Relaxed structures from a DFT study of these cases:
- a Si dangling bond (backed by three O) with P in place of the Si near the interface of nitrided SiO2 on Si(001)
- a Si dangling bond (backed by three O) near the interface of nitrided SiO2 on Si(001)

They can include metastable forms and reference structures, such as a clean host or a free molecule. Learned potentials proposed many of the starting structures, and made any amorphous part.

A periodic cell (H4N9O79PSi168), relaxed in r2SCAN:
261
Lattice="12.1738 0 0 0 12.1738 0 0.1774 0.0424 29.7856" pbc="T T T"
O 0.749 5.763 0.129
O 4.862 9.852 0.164
O 7.218 2.579 0.297
Si 10.694 11.72 0.311
Si 1.612 0.289 0.355
Si 8.765 3.042 0.545
Si 4.035 5.38 0.547
O 1.291 3.403 0.63
Si 10.769 7.87 0.588
Si 6.363 10.366 0.6
Si 5.783 1.909 0.662
Si 8.487 6.995 0.726
Si 3.415 9.283 0.717
Si 0.076 6.334 1.556
Si 9.793 1.254 1.724
Si 1.412 2.206 1.741
Si 10.942 9.873 1.792
Si 4.856 3.661 1.898
Si 8.611 4.959 1.876
Si 3.755 7.291 1.867
Si 7.348 8.645 1.899
Si 6.106 0.033 1.998
Si 2.418 10.94 1.96
Si 11.642 1.839 3.095
Si 10.557 5.436 3.086
Si 1.839 6.754 3.12
Si 8.028 0.616 3.213
Si 3.079 2.968 3.246
Si 6.739 4.321 3.194
Si 5.555 7.919 3.238
Si 9.168 9.286 3.237
Si 0.592 10.303 3.236
Si 4.24 11.641 3.296
Si 9.855 7.327 4.441
Si 0.033 0.024 4.527
Si 7.378 2.473 4.531
Si 11.052 3.646 4.519
Si 2.429 4.882 4.483
Si 6.146 6.105 4.596
Si 1.249 8.507 4.581
Si 4.895 9.759 4.567
Si 3.7 1.246 4.686
Si 8.579 11.026 4.656
Si 5.572 1.861 5.949
Si 9.205 3.079 5.891
Si 0.659 4.277 5.91
Si 4.269 5.488 5.88
Si 8.024 6.723 5.866
Si 11.6 7.918 5.917
Si 3.083 9.135 5.926
Si 6.722 10.379 5.938
Si 1.834 0.62 5.952
Si 10.428 11.613 5.96
Si 6.138 0.023 7.307
Si 9.801 1.268 7.288
Si 1.258 2.469 7.293
Si 4.914 3.691 7.277
Si 8.598 4.909 7.262
Si 0.043 6.101 7.278
Si 3.688 7.302 7.277
Si 7.372 8.534 7.256
Si 11.017 9.752 7.286
Si 2.468 10.957 7.288
Si 7.98 0.629 8.64
Si 3.09 3.071 8.648
Si 6.749 4.315 8.624
Si 10.405 5.516 8.649
Si 5.534 7.916 8.62
Si 9.179 9.151 8.638
Si 4.296 11.581 8.643
Si 11.615 1.87 8.659
Si 1.867 6.707 8.651
Si 0.665 10.338 8.66
Si 12.23 0.014 9.983
Si 3.68 1.233 9.993
Si 7.363 2.47 9.965
Si 11.025 3.705 10.009
Si 2.502 4.902 10.028
Si 6.146 6.124 10.024
Si 9.783 7.335 10.023
Si 1.256 8.515 10.039
Si 4.898 9.736 9.99
Si 8.573 10.97 10.001
Si 5.524 1.856 11.302
Si 9.186 3.097 11.326
Si 6.727 10.348 11.336
Si 10.418 11.572 11.339
Si 1.865 0.607 11.369
Si 0.677 4.288 11.385
Si 4.322 5.544 11.409
Si 7.968 6.723 11.403
Si 11.595 7.932 11.41
Si 3.081 9.129 11.397
Si 9.832 1.263 12.627
Si 6.078 12.187 12.64
Si 1.303 2.445 12.721
Si 4.98 3.678 12.686
Si 8.582 4.875 12.75
Si 12.214 6.094 12.761
Si 3.705 7.361 12.834
Si 7.336 8.556 12.752
Si 10.991 9.78 12.765
Si 2.418 10.943 12.755
Si 7.955 0.665 13.862
Si 3.182 3.057 14.024
Si 4.265 11.561 14.045
Si 11.638 1.82 14.05
Si 6.765 4.255 14.12
Si 10.411 5.42 14.131
Si 9.154 9.188 14.107
Si 1.822 6.735 14.155
Si 5.562 7.982 14.205
Si 0.604 10.358 14.201
Si 8.52 11.137 15.318
Si 3.748 1.23 15.39
Si 7.403 2.364 15.37
Si 2.52 4.843 15.377
Si 9.787 7.292 15.381
Si 12.174 0.054 15.537
Si 11.034 3.572 15.504
Si 6.158 6.051 15.507
Si 1.171 8.526 15.607
Si 4.953 9.887 15.562
Si 5.747 1.289 16.635
Si 1.852 0.92 16.745
Si 9.354 2.419 16.692
Si 0.874 3.873 16.719
Si 4.166 5.821 16.741
Si 7.93 6.979 16.728
Si 6.611 11.231 16.71
Si 10.104 12.179 16.712
Si 3.179 8.892 16.811
Si 11.369 8.075 16.9
O 3.7 7.359 17.038
O 7.259 8.499 17.021
H 10.778 9.441 16.951
O 1.382 2.408 17.29
H 5.574 1.853 18
O 0.725 4.896 17.979
O 2.307 12.148 18.01
O 9.004 3.222 18.127
O 4.228 5.17 18.242
N 9.951 11.345 18.264
O 0.399 10.459 18.403
N 7.175 10.808 18.375
Si 7.038 9.102 18.528
N 3 9.489 18.453
Si 1.94 10.792 18.826
Si 8.403 6.686 19.025
O 5.561 8.719 19.023
Si 8.463 11.67 19.119
Si 11.183 10.574 19.23
O 8.183 1.099 19.312
Si 11.18 7.468 19.261
O 8.127 8.279 19.426
Si 8.371 2.702 19.532
O 7.13 5.839 19.536
Si 0.837 5.229 19.556
Si 4.068 8.743 19.615
N 9.938 6.205 19.69
O 0.419 6.796 19.745
Si 3.805 5.598 19.756
O 6.9 3.295 19.925
O 3.7 7.201 19.964
O 2.337 4.985 20.1
N 10.939 9.013 20.084
O 11.878 4.344 20.304
O 1.957 11.036 20.421
O 11.335 11.699 20.41
Si 6.543 4.749 20.564
O 8.754 11.158 20.636
Si 10.36 4.8 20.716
O 4.945 4.939 20.708
N 9.391 3.302 20.816
O 4.053 9.637 20.972
Si 10.084 11.676 21.445
Si 2.916 10.582 21.641
Si 10.722 9.015 21.825
O 7.351 5.044 21.945
O 9.841 0.903 22.113
Si 9.32 2.405 22.33
O 10.489 5.351 22.258
O 9.4 8.204 22.332
O 3.468 11.949 22.297
O 10.479 10.5 22.453
O 12.033 8.463 22.6
O 2.166 9.703 22.756
O 5.847 0.509 23.06
O 7.86 2.233 23.056
O 10.397 3.021 23.351
Si 7.097 5.716 23.393
Si 4.312 0.319 23.547
Si 11.01 4.5 23.542
O 5.498 5.653 23.499
O 7.521 7.292 23.532
O 0.447 4.454 23.594
Si 0.954 9.099 23.616
P 8.916 8.068 23.888
Si 6.996 1.197 23.978
O 2.935 5.24 23.985
O 3.865 1.773 24.144
O 8.375 9.578 24.253
O 7.831 4.829 24.529
O 7.916 12.181 24.523
Si 4.401 5.448 24.638
O 1.447 7.906 24.585
O 0.381 10.267 24.562
Si 1.605 4.648 24.695
O 4.167 11.394 24.731
O 10.41 5.041 24.937
Si 8.724 10.932 25.129
O 10.278 11.388 25.08
O 6.198 1.913 25.238
Si 4.649 2.452 25.422
O 4.719 4.074 25.44
O 1.909 3.299 25.526
Si 9.001 4.655 25.646
O 4.486 6.777 25.556
Si 11.664 10.894 25.738
O 1.134 5.652 25.849
O 5.357 9.384 25.89
Si 0.909 7.221 25.951
Si 4.358 10.651 26.136
O 9.05 3.145 26.234
O 11.509 7.424 26.208
Si 5.258 7.863 26.481
O 0.341 12.051 26.471
O 2.974 10.007 26.705
O 8.339 10.728 26.686
O 6.739 7.351 26.791
N 3.788 2.054 26.886
O 8.726 5.644 26.871
O 11.284 9.861 26.914
Si 2.299 2.934 27.058
O 1.701 7.78 27.231
O 9.219 8.194 27.242
O 4.853 11.747 27.242
Si 10.82 8.379 27.307
O 10.798 1.497 27.458
Si 8.15 7.011 27.482
Si 9.388 2.262 27.561
Si 12.241 0.847 27.742
H 7.264 1.324 27.704
O 1.158 2.018 27.702
Si 2.862 8.749 27.734
N 8.23 1.034 27.804
O 4.3 7.981 27.787
Si 4.21 0.848 28.037
O 2.341 4.241 28.041
Si 8.436 11.535 28.092
O 9.526 3.301 28.817
O 11.344 8.054 28.789
O 9.861 11.331 28.867
O 2.942 0.419 28.954
O 5.344 1.475 29.006
O 7.295 10.851 29.015
O 7.928 6.808 29.056
H 5.121 5.621 29.173
O 2.548 9.204 29.239
N 0.209 0.112 29.327
Si 2.094 4.696 29.597

A periodic cell (H4N9O79PSi168, charge +1, net moment 1 μB), relaxed in r2SCAN:
261
Lattice="12.1738 0 0 0 12.1738 0 0.1774 0.0424 29.7856" pbc="T T T"
O 0.749 5.756 0.132
O 4.862 9.851 0.17
Si 1.614 0.282 0.344
O 7.219 2.57 0.31
Si 10.694 11.724 0.301
Si 8.764 3.042 0.538
Si 4.034 5.379 0.538
O 1.297 3.393 0.623
Si 10.771 7.872 0.581
Si 6.363 10.368 0.591
Si 5.78 1.905 0.654
Si 8.487 6.997 0.717
Si 3.412 9.281 0.707
Si 0.078 6.334 1.552
Si 9.796 1.256 1.728
Si 1.414 2.204 1.74
Si 10.938 9.876 1.792
Si 4.857 3.665 1.899
Si 8.609 4.96 1.878
Si 3.754 7.287 1.868
Si 7.347 8.644 1.901
Si 6.103 0.032 2.005
Si 2.417 10.939 1.962
Si 11.644 1.839 3.093
Si 10.556 5.437 3.082
Si 1.837 6.757 3.118
Si 8.028 0.616 3.208
Si 3.082 2.969 3.244
Si 6.74 4.32 3.19
Si 5.552 7.92 3.233
Si 9.165 9.288 3.235
Si 0.588 10.307 3.232
Si 4.238 11.639 3.296
Si 9.854 7.324 4.444
Si 0.032 0.027 4.533
Si 7.376 2.474 4.537
Si 11.053 3.648 4.521
Si 2.428 4.885 4.486
Si 6.146 6.105 4.598
Si 1.248 8.508 4.582
Si 4.896 9.756 4.574
Si 3.696 1.248 4.689
Si 8.577 11.027 4.66
Si 5.572 1.858 5.949
Si 9.207 3.079 5.889
Si 0.659 4.277 5.91
Si 4.268 5.489 5.879
Si 8.022 6.723 5.867
Si 11.598 7.92 5.917
Si 3.079 9.136 5.927
Si 6.721 10.381 5.94
Si 1.834 0.621 5.954
Si 10.426 11.612 5.961
Si 6.136 0.023 7.314
Si 9.8 1.269 7.293
Si 1.257 2.47 7.298
Si 4.911 3.69 7.28
Si 8.597 4.908 7.266
Si 0.043 6.102 7.281
Si 3.687 7.303 7.281
Si 7.371 8.533 7.26
Si 11.014 9.752 7.293
Si 2.467 10.958 7.293
Si 7.978 0.63 8.642
Si 3.089 3.072 8.65
Si 6.747 4.314 8.624
Si 10.403 5.517 8.65
Si 5.532 7.917 8.621
Si 9.178 9.15 8.641
Si 4.295 11.581 8.647
Si 11.614 1.87 8.661
Si 1.865 6.708 8.653
Si 0.663 10.339 8.663
Si 12.228 0.015 9.987
Si 3.678 1.234 9.996
Si 7.36 2.47 9.969
Si 11.023 3.706 10.011
Si 2.501 4.903 10.031
Si 6.145 6.124 10.025
Si 9.782 7.335 10.027
Si 1.255 8.516 10.042
Si 4.896 9.737 9.995
Si 8.571 10.971 10.004
Si 5.522 1.858 11.304
Si 9.184 3.098 11.327
Si 6.724 10.348 11.338
Si 10.415 11.572 11.341
Si 1.864 0.608 11.371
Si 0.676 4.289 11.386
Si 4.321 5.546 11.41
Si 7.965 6.723 11.403
Si 11.594 7.933 11.412
Si 3.079 9.129 11.399
Si 9.829 1.264 12.628
Si 6.075 12.187 12.641
Si 1.3 2.446 12.722
Si 4.979 3.679 12.686
Si 8.579 4.876 12.75
Si 12.211 6.095 12.761
Si 3.704 7.361 12.834
Si 7.334 8.557 12.752
Si 10.989 9.78 12.767
Si 2.416 10.944 12.756
Si 7.952 0.666 13.863
Si 3.181 3.057 14.024
Si 4.262 11.562 14.046
Si 11.637 1.821 14.051
Si 6.764 4.256 14.121
Si 10.409 5.421 14.133
Si 9.15 9.188 14.109
Si 1.821 6.737 14.156
Si 5.559 7.983 14.207
Si 0.602 10.36 14.202
Si 8.518 11.137 15.318
Si 3.746 1.231 15.39
Si 7.401 2.365 15.37
Si 2.518 4.843 15.373
Si 9.786 7.293 15.38
Si 12.171 0.054 15.537
Si 11.031 3.573 15.502
Si 6.159 6.054 15.504
Si 1.168 8.527 15.605
Si 4.953 9.889 15.562
Si 5.745 1.292 16.636
Si 1.85 0.919 16.745
Si 9.354 2.419 16.694
Si 0.874 3.874 16.721
Si 4.164 5.821 16.742
Si 7.928 6.982 16.732
Si 6.608 11.233 16.713
Si 10.102 12.179 16.714
Si 3.176 8.894 16.812
Si 11.367 8.077 16.902
H 10.776 9.444 16.942
O 3.697 7.359 17.026
O 7.258 8.502 17.017
O 1.38 2.408 17.286
H 5.57 1.861 17.999
O 0.725 4.9 17.975
O 2.307 12.145 18.006
O 9.003 3.223 18.124
O 4.224 5.17 18.239
N 9.948 11.343 18.261
O 0.396 10.46 18.398
N 7.174 10.809 18.372
Si 7.035 9.103 18.527
N 2.997 9.488 18.451
Si 1.937 10.791 18.825
Si 8.4 6.688 19.029
O 5.556 8.721 19.014
Si 8.461 11.672 19.12
Si 11.182 10.575 19.231
O 8.182 1.101 19.304
Si 11.178 7.469 19.264
O 8.124 8.281 19.424
Si 8.37 2.703 19.531
O 7.127 5.84 19.531
Si 0.835 5.229 19.555
Si 4.066 8.743 19.615
N 9.937 6.207 19.688
O 0.418 6.797 19.741
Si 3.802 5.598 19.756
O 6.898 3.296 19.92
O 3.699 7.201 19.958
O 2.335 4.984 20.097
N 10.938 9.015 20.082
O 11.874 4.344 20.297
O 1.953 11.035 20.419
O 11.333 11.701 20.407
Si 6.541 4.749 20.562
O 8.753 11.161 20.636
Si 10.359 4.8 20.713
O 4.943 4.939 20.705
N 9.389 3.303 20.813
O 4.051 9.638 20.969
Si 10.084 11.679 21.445
Si 2.914 10.583 21.639
Si 10.721 9.017 21.825
O 7.35 5.045 21.941
O 9.841 0.905 22.113
Si 9.319 2.407 22.329
O 10.489 5.354 22.253
O 9.399 8.205 22.33
O 3.466 11.951 22.293
O 10.479 10.501 22.452
O 12.033 8.463 22.598
O 2.165 9.706 22.756
O 5.846 0.51 23.057
O 7.858 2.235 23.054
O 10.393 3.025 23.351
Si 7.095 5.718 23.389
Si 4.311 0.322 23.542
Si 11.01 4.503 23.538
O 5.496 5.653 23.497
O 7.519 7.294 23.529
O 0.446 4.456 23.589
Si 0.954 9.097 23.613
P 8.913 8.07 23.885
Si 6.995 1.199 23.974
O 2.934 5.241 23.984
O 3.865 1.777 24.139
O 8.369 9.579 24.248
O 7.829 4.832 24.527
O 7.914 12.184 24.525
Si 4.399 5.449 24.636
O 1.449 7.904 24.582
O 0.379 10.261 24.565
Si 1.603 4.649 24.691
O 4.165 11.401 24.729
O 10.411 5.048 24.932
Si 8.72 10.931 25.123
O 10.274 11.387 25.083
O 6.199 1.913 25.238
Si 4.649 2.454 25.416
O 4.716 4.076 25.442
O 1.904 3.298 25.522
Si 9.002 4.661 25.638
O 4.485 6.776 25.557
Si 11.662 10.892 25.736
O 1.131 5.65 25.848
Si 0.909 7.22 25.945
O 5.355 9.385 25.887
Si 4.358 10.652 26.13
O 9.053 3.15 26.228
O 11.509 7.428 26.205
Si 5.258 7.865 26.477
O 0.339 12.052 26.468
O 2.973 10.012 26.704
O 8.332 10.725 26.682
O 6.739 7.355 26.793
N 3.788 2.053 26.882
O 8.727 5.646 26.869
O 11.283 9.866 26.921
Si 2.299 2.933 27.05
O 1.699 7.779 27.228
O 4.856 11.745 27.241
O 9.221 8.196 27.253
Si 10.822 8.382 27.303
O 10.802 1.505 27.468
Si 9.389 2.265 27.55
Si 8.15 7.011 27.477
H 7.27 1.316 27.603
Si 12.244 0.85 27.733
O 1.164 2.016 27.706
Si 2.861 8.75 27.725
N 8.227 1.038 27.786
O 4.3 7.985 27.786
Si 4.209 0.847 28.027
O 2.341 4.241 28.036
Si 8.431 11.541 28.08
O 9.52 3.301 28.814
O 11.35 8.056 28.787
O 9.853 11.345 28.867
O 2.944 0.411 28.952
O 5.336 1.475 29.007
O 7.295 10.858 29.014
O 7.926 6.803 29.054
H 5.128 5.622 29.171
O 2.546 9.204 29.235
N 0.21 0.111 29.326
Si 2.093 4.69 29.588

A periodic cell (H4N9O79PSi168), relaxed in HSE06:
261
Lattice="12.1738 0 0 0 12.1738 0 0.1774 0.0424 29.7856" pbc="T T T"
O 0.74 5.747 0.16
O 4.876 9.838 0.185
O 7.218 2.576 0.331
Si 10.698 11.731 0.323
Si 1.612 0.296 0.366
Si 8.762 3.041 0.566
Si 4.023 5.373 0.575
Si 10.77 7.872 0.613
Si 6.371 10.364 0.617
Si 5.781 1.908 0.679
O 1.288 3.393 0.658
Si 3.426 9.277 0.728
Si 8.497 6.99 0.75
Si 0.073 6.331 1.578
Si 9.794 1.256 1.743
Si 1.41 2.199 1.767
Si 10.942 9.88 1.804
Si 4.857 3.658 1.919
Si 8.612 4.955 1.9
Si 3.753 7.288 1.887
Si 7.351 8.642 1.913
Si 6.104 0.031 2.014
Si 2.421 10.936 1.963
Si 11.641 1.837 3.115
Si 10.559 5.436 3.103
Si 1.838 6.755 3.137
Si 8.028 0.613 3.225
Si 6.739 4.32 3.211
Si 9.169 9.287 3.248
Si 0.595 10.303 3.244
Si 3.081 2.965 3.264
Si 5.557 7.916 3.251
Si 4.237 11.64 3.306
Si 9.856 7.328 4.448
Si 0.035 0.021 4.537
Si 7.38 2.47 4.542
Si 11.055 3.646 4.533
Si 2.43 4.881 4.495
Si 6.148 6.104 4.609
Si 1.248 8.509 4.592
Si 4.895 9.758 4.575
Si 3.701 1.241 4.7
Si 8.579 11.025 4.667
Si 9.206 3.078 5.899
Si 0.662 4.276 5.92
Si 4.269 5.487 5.888
Si 8.027 6.723 5.873
Si 11.599 7.918 5.924
Si 3.084 9.133 5.933
Si 6.721 10.378 5.944
Si 1.835 0.617 5.961
Si 5.575 1.858 5.957
Si 10.429 11.61 5.967
Si 6.14 0.02 7.313
Si 9.804 1.266 7.292
Si 1.26 2.467 7.299
Si 4.915 3.689 7.282
Si 8.599 4.908 7.266
Si 0.045 6.101 7.281
Si 3.689 7.301 7.281
Si 7.372 8.532 7.259
Si 11.017 9.751 7.292
Si 2.47 10.954 7.293
Si 7.983 0.627 8.641
Si 6.75 4.314 8.625
Si 5.535 7.914 8.621
Si 9.18 9.149 8.639
Si 4.298 11.579 8.645
Si 11.617 1.869 8.661
Si 3.092 3.069 8.65
Si 10.406 5.514 8.65
Si 1.868 6.706 8.652
Si 0.667 10.335 8.662
Si 3.683 1.231 9.992
Si 7.365 2.469 9.962
Si 11.027 3.704 10.007
Si 2.504 4.9 10.027
Si 6.147 6.122 10.023
Si 9.784 7.333 10.021
Si 1.258 8.511 10.037
Si 4.899 9.734 9.989
Si 8.575 10.969 9.999
Si 0.06 12.186 9.98
Si 5.528 1.854 11.298
Si 9.189 3.097 11.321
Si 6.729 10.346 11.33
Si 10.421 11.569 11.332
Si 1.868 0.604 11.364
Si 0.679 4.287 11.382
Si 4.323 5.542 11.406
Si 7.969 6.721 11.398
Si 11.597 7.929 11.405
Si 3.083 9.125 11.391
Si 9.835 1.261 12.613
Si 6.08 12.184 12.632
Si 1.307 2.443 12.712
Si 4.984 3.676 12.678
Si 8.584 4.874 12.745
Si 7.338 8.555 12.742
Si 2.42 10.939 12.745
Si 12.213 6.093 12.756
Si 3.706 7.359 12.827
Si 10.994 9.777 12.755
Si 7.96 0.662 13.848
Si 11.64 1.817 14.033
Si 3.186 3.054 14.014
Si 4.268 11.556 14.033
Si 6.769 4.252 14.111
Si 10.412 5.419 14.127
Si 1.822 6.736 14.145
Si 9.158 9.185 14.093
Si 5.565 7.981 14.193
Si 0.607 10.354 14.188
Si 8.529 11.134 15.3
Si 3.751 1.223 15.375
Si 7.407 2.357 15.354
Si 2.519 4.841 15.361
Si 9.786 7.296 15.374
Si 12.178 0.053 15.517
Si 11.036 3.563 15.486
Si 6.161 6.053 15.492
Si 4.958 9.883 15.547
Si 1.172 8.526 15.597
Si 5.753 1.275 16.609
Si 1.854 0.915 16.728
Si 9.358 2.408 16.674
Si 0.875 3.864 16.7
Si 4.166 5.824 16.719
Si 7.926 6.984 16.719
Si 6.622 11.221 16.685
Si 10.111 12.178 16.691
Si 3.183 8.894 16.8
Si 11.366 8.09 16.888
H 10.781 9.46 16.93
O 3.702 7.361 17.011
O 7.243 8.494 17.014
O 1.384 2.401 17.266
H 5.58 1.835 17.976
O 0.72 4.883 17.959
O 2.302 12.141 17.991
O 9.014 3.21 18.108
O 4.227 5.175 18.217
N 9.963 11.351 18.244
N 7.19 10.809 18.348
N 3.005 9.49 18.442
O 0.406 10.446 18.402
Si 7.037 9.107 18.517
Si 1.945 10.792 18.817
Si 8.404 6.688 19.014
O 5.563 8.749 19.028
Si 8.473 11.676 19.093
Si 11.175 7.471 19.247
Si 11.185 10.57 19.216
O 8.19 1.102 19.29
O 8.123 8.277 19.409
Si 8.378 2.703 19.513
Si 0.835 5.229 19.531
O 7.144 5.833 19.531
Si 4.068 8.746 19.608
Si 3.808 5.599 19.73
N 9.94 6.209 19.677
O 0.415 6.795 19.711
O 6.908 3.295 19.907
O 3.714 7.2 19.94
O 2.336 4.995 20.071
N 10.932 9.013 20.073
O 11.878 4.349 20.283
O 1.973 11.048 20.409
O 11.343 11.695 20.391
Si 6.545 4.745 20.551
O 8.763 11.166 20.608
Si 10.365 4.803 20.703
O 4.946 4.935 20.677
N 9.39 3.31 20.801
O 4.036 9.621 20.974
Si 10.09 11.684 21.417
Si 2.909 10.578 21.638
Si 10.709 9.027 21.814
O 7.334 5.037 21.94
O 9.852 0.914 22.075
O 10.504 5.343 22.246
Si 9.323 2.405 22.313
O 9.387 8.228 22.332
O 3.469 11.932 22.309
O 10.471 10.513 22.431
O 12.014 8.48 22.597
O 2.142 9.707 22.747
O 7.87 2.215 23.047
O 5.841 0.51 23.056
O 10.399 3.017 23.334
Si 7.09 5.718 23.385
Si 11.01 4.494 23.536
O 5.492 5.662 23.494
O 7.524 7.29 23.52
Si 4.314 0.306 23.556
O 0.444 4.451 23.613
Si 0.932 9.113 23.614
P 8.905 8.077 23.88
Si 6.993 1.194 23.971
O 2.933 5.254 23.994
O 3.857 1.753 24.157
O 8.359 9.574 24.264
O 7.822 4.832 24.523
O 7.9 12.174 24.528
Si 4.403 5.451 24.637
O 1.41 7.921 24.589
O 0.369 10.284 24.559
Si 1.606 4.659 24.706
O 4.187 11.383 24.74
O 10.393 5.034 24.922
Si 8.707 10.928 25.138
O 10.26 11.375 25.083
O 6.194 1.915 25.225
Si 4.646 2.45 25.421
O 4.719 4.069 25.423
O 1.922 3.318 25.541
Si 8.989 4.658 25.641
O 4.508 6.77 25.562
Si 11.647 10.891 25.742
O 1.14 5.667 25.855
O 5.357 9.382 25.919
Si 0.896 7.232 25.959
O 11.498 7.406 26.238
Si 4.363 10.653 26.153
O 9.045 3.159 26.252
Si 5.256 7.86 26.499
O 0.308 12.048 26.486
O 2.981 10.013 26.722
O 8.333 10.742 26.7
O 6.731 7.357 26.839
N 3.796 2.068 26.896
O 8.711 5.653 26.859
O 11.276 9.845 26.906
Si 2.303 2.939 27.069
O 1.686 7.806 27.23
O 9.214 8.19 27.257
Si 10.813 8.374 27.325
O 4.841 11.759 27.253
O 10.803 1.527 27.479
Si 8.149 7.006 27.502
Si 9.388 2.277 27.577
H 7.271 1.333 27.712
O 1.164 2.007 27.688
Si 2.859 8.753 27.741
Si 12.235 0.853 27.752
N 8.235 1.044 27.817
O 4.282 7.966 27.789
Si 4.21 0.863 28.05
O 2.332 4.23 28.071
Si 8.441 11.546 28.107
O 9.515 3.307 28.839
O 11.327 8.067 28.811
O 9.867 11.35 28.879
O 2.945 0.444 28.974
O 5.341 1.485 29.023
O 7.312 10.861 29.042
O 7.957 6.787 29.076
H 5.104 5.619 29.199
O 2.562 9.201 29.25
N 0.21 0.126 29.339
Si 2.084 4.684 29.625
